Relaxed crystal structures

ScPdHg2 (Fm-3m), relaxed in r2SCAN:
{"group": "Fm-3m", "cell": {"a": 6.71}, "sites": [["Sc", "4a", 0, 0, 0], ["Pd", "4b", 0.5, 0.5, 0.5], ["Hg", "8c", 0.25, 0.25, 0.25]]}

Sc4Pd3AuHg4 (P4mm), relaxed in r2SCAN:
{"group": "P4mm", "cell": {"a": 5.007, "c": 8.943}, "sites": [["Sc", "1a", 0, 0, -0.0022], ["Sc", "1b", 0.5, 0.5, 0], ["Pd", "2c", 0.5, 0, 0.1515], ["Hg", "1a", 0, 0, 0.3168], ["Hg", "1b", 0.5, 0.5, 0.3231], ["Sc", "2c", 0.5, 0, 0.4958], ["Au", "1a", 0, 0, 0.6517], ["Pd", "1b", 0.5, 0.5, 0.6485], ["Hg", "2c", 0.5, 0, 0.8251]]}

Sc4Pt3AuHg4 (P4mm), relaxed in r2SCAN:
{"group": "P4mm", "cell": {"a": 5.01, "c": 8.959}, "sites": [["Sc", "1a", 0, 0, 0.0029], ["Sc", "1b", 0.5, 0.5, 0], ["Pt", "2c", 0.5, 0, 0.1455], ["Hg", "1a", 0, 0, 0.3198], ["Hg", "1b", 0.5, 0.5, 0.3183], ["Sc", "2c", 0.5, 0, 0.4962], ["Au", "1a", 0, 0, 0.6532], ["Pt", "1b", 0.5, 0.5, 0.6396], ["Hg", "2c", 0.5, 0, 0.822]]}
